Relaxed point defects in CdInPSe (R3m)

Each is one defect in a periodic cell, named by the atoms that it adds and removes. Nearby atoms may have rearranged, and its site needn't be the most stable one. Unless it was free, the lattice is the bulk crystal's, which may come from another functional.

Se in place of one P atom (Cd23In23P22Se24, charge +1), relaxed in r2SCAN:
92
Lattice="0 2.4419 14.0297 12.6887 -2.4419 7.0149 10.5739 10.9888 0" pbc="T T T"
P 4.259 0.017 2.52
P 6.347 3.655 2.522
P 8.46 7.292 2.521
Se 10.571 10.987 2.532
In 8.46 2.44 3.293
In 4.241 2.451 3.315
In 6.328 6.086 3.298
In 10.574 6.08 3.312
In 12.839 9.679 3.343
Se 10.54 -1.205 5.949
Se 8.451 2.444 5.945
Se 12.687 2.446 5.939
Se 6.343 6.109 5.945
Se 14.797 6.109 5.942
Se 16.904 9.774 5.944
Se 4.229 2.451 5.956
Se 10.572 6.096 5.952
Se 8.464 9.773 5.96
Se 12.674 9.776 5.958
Cd 2.129 1.233 7.025
Cd 6.341 1.223 7.008
Cd 10.57 1.246 6.993
Cd 14.803 1.247 6.993
Cd 4.228 4.893 7.012
Cd 8.45 4.883 7.005
Cd 12.691 4.882 7.005
Cd 16.909 4.886 7
Cd 10.569 8.521 7.02
Cd 14.801 8.541 7.009
Cd 19.002 8.534 6.992
P 6.342 1.224 9.546
P 10.545 1.237 9.535
P 14.831 1.242 9.535
P 4.234 4.889 9.55
P 8.451 4.885 9.541
P 12.691 4.878 9.542
P 16.927 4.888 9.538
P 14.792 8.55 9.544
P 19.002 8.56 9.534
P 2.115 1.219 9.561
P 10.575 8.54 9.554
In 8.438 0.007 10.328
In 2.12 3.666 10.296
In 6.34 3.664 10.308
In 10.564 3.685 10.308
In 14.81 3.688 10.315
In 8.454 7.321 10.307
In 12.687 7.315 10.309
In 16.889 7.32 10.312
In 10.571 10.979 10.3
In 14.804 10.986 10.307
In 12.687 0.174 10.359
In 20.992 7.236 10.36
Se 8.452 0.001 12.968
Se 12.686 -0.012 12.973
Se 2.143 3.68 12.965
Se 6.35 3.665 12.961
Se 10.578 3.651 12.957
Se 14.801 3.656 12.962
Se 8.466 7.317 12.96
Se 12.692 7.316 12.96
Se 16.919 7.325 12.958
Se 10.573 10.954 12.969
Se 14.809 10.985 12.958
Cd 4.251 2.43 14.008
Cd 8.46 2.444 14.019
Cd 12.689 2.446 14.031
Cd 6.344 6.105 14.013
Cd 10.577 6.092 14.014
Cd 14.806 6.098 14.017
Cd 19.02 6.1 14.027
Cd 12.711 9.749 14.008
Cd 8.433 9.751 14.008
Cd 16.915 9.759 14.022
Cd 21.125 9.778 14.039
P 8.463 2.448 16.557
P 12.69 2.439 16.57
P 10.575 6.099 16.554
P 14.803 6.096 16.555
P 19.035 6.103 16.563
P 12.69 9.734 16.551
P 16.916 9.768 16.559
P 21.145 9.762 16.575
In 6.365 1.212 17.323
In 10.569 1.22 17.309
In 12.688 4.881 17.316
In 16.916 4.884 17.321
In 14.819 8.524 17.324
In 19.024 8.54 17.32
Se 16.923 4.889 19.974
Se 19.025 8.544 19.972
Cd 12.685 0.001 20.849

P in place of one Se atom (Cd23In23P24Se22, charge -1), relaxed in r2SCAN:
92
Lattice="0 2.4419 14.0297 12.6887 -2.4419 7.0149 10.5739 10.9888 0" pbc="T T T"
P 4.222 -0.008 2.522
P 6.338 3.663 2.532
P 8.456 7.325 2.493
P 10.574 10.998 2.496
In 4.223 2.432 3.286
In 8.461 2.445 3.282
In 6.357 6.111 3.279
In 10.573 6.128 3.272
In 12.668 9.755 3.273
Se 4.223 2.437 5.943
Se 8.456 2.448 5.942
Se 12.684 2.452 5.944
Se 6.339 6.106 5.943
Se 10.569 6.115 5.937
Se 14.802 6.107 5.947
Se 8.459 9.771 5.935
Se 12.69 9.77 5.936
Se 16.921 9.768 5.944
Se 10.586 -1.208 5.956
Cd 2.104 1.214 7.021
Cd 6.342 1.22 7.008
Cd 10.571 1.22 7.006
Cd 14.794 1.215 7.004
Cd 4.228 4.879 7.01
Cd 8.459 4.891 7.005
Cd 12.679 4.894 7.005
Cd 16.919 4.886 7.007
Cd 19.049 8.537 6.99
Cd 10.572 8.557 7.014
Cd 14.799 8.551 7.009
P 6.343 1.217 9.549
P 10.575 1.229 9.549
P 14.801 1.226 9.547
P 4.224 4.883 9.55
P 8.453 4.891 9.546
P 12.687 4.891 9.547
P 19.041 8.544 9.538
P 10.574 8.575 9.547
P 2.091 1.206 9.553
P 16.918 4.885 9.55
P 14.795 8.554 9.552
In 8.459 -0.004 10.303
In 12.685 -0.013 10.297
In 2.117 3.637 10.324
In 6.34 3.66 10.305
In 10.568 3.671 10.306
In 14.799 3.667 10.307
In 8.478 7.334 10.321
In 12.666 7.336 10.321
In 16.915 7.333 10.299
In 21.165 7.315 10.287
In 14.785 11.002 10.322
In 10.572 10.985 10.492
Se 8.472 -0.001 12.96
Se 12.69 0.005 12.956
Se 2.099 3.67 12.972
Se 6.339 3.657 12.961
Se 10.574 3.671 12.963
Se 14.803 3.661 12.965
Se 8.439 7.333 12.969
Se 12.706 7.334 12.969
Se 16.925 7.324 12.959
P 10.58 10.987 12.981
Se 14.812 10.971 12.97
Cd 4.208 2.43 14.004
Cd 8.458 2.442 14.022
Cd 12.683 2.441 14.03
Cd 6.341 6.103 14.019
Cd 10.572 6.131 14.004
Cd 14.8 6.11 14.022
Cd 19.04 6.107 14.027
Cd 8.597 9.844 13.956
Cd 12.561 9.849 13.962
Cd 16.922 9.769 14.023
Cd 21.157 9.761 14.037
Cd 10.567 13.271 13.959
P 12.698 9.764 16.526
P 8.465 2.441 16.564
P 12.691 2.434 16.572
P 10.575 6.117 16.552
P 14.807 6.106 16.566
P 19.043 6.112 16.57
P 16.925 9.762 16.564
P 21.175 9.754 16.568
In 6.341 1.218 17.315
In 10.572 1.197 17.337
In 12.682 4.882 17.314
In 16.923 4.884 17.32
In 14.795 8.555 17.313
In 19.051 8.56 17.34
Se 16.912 4.885 19.978
Se 19.034 8.53 19.988
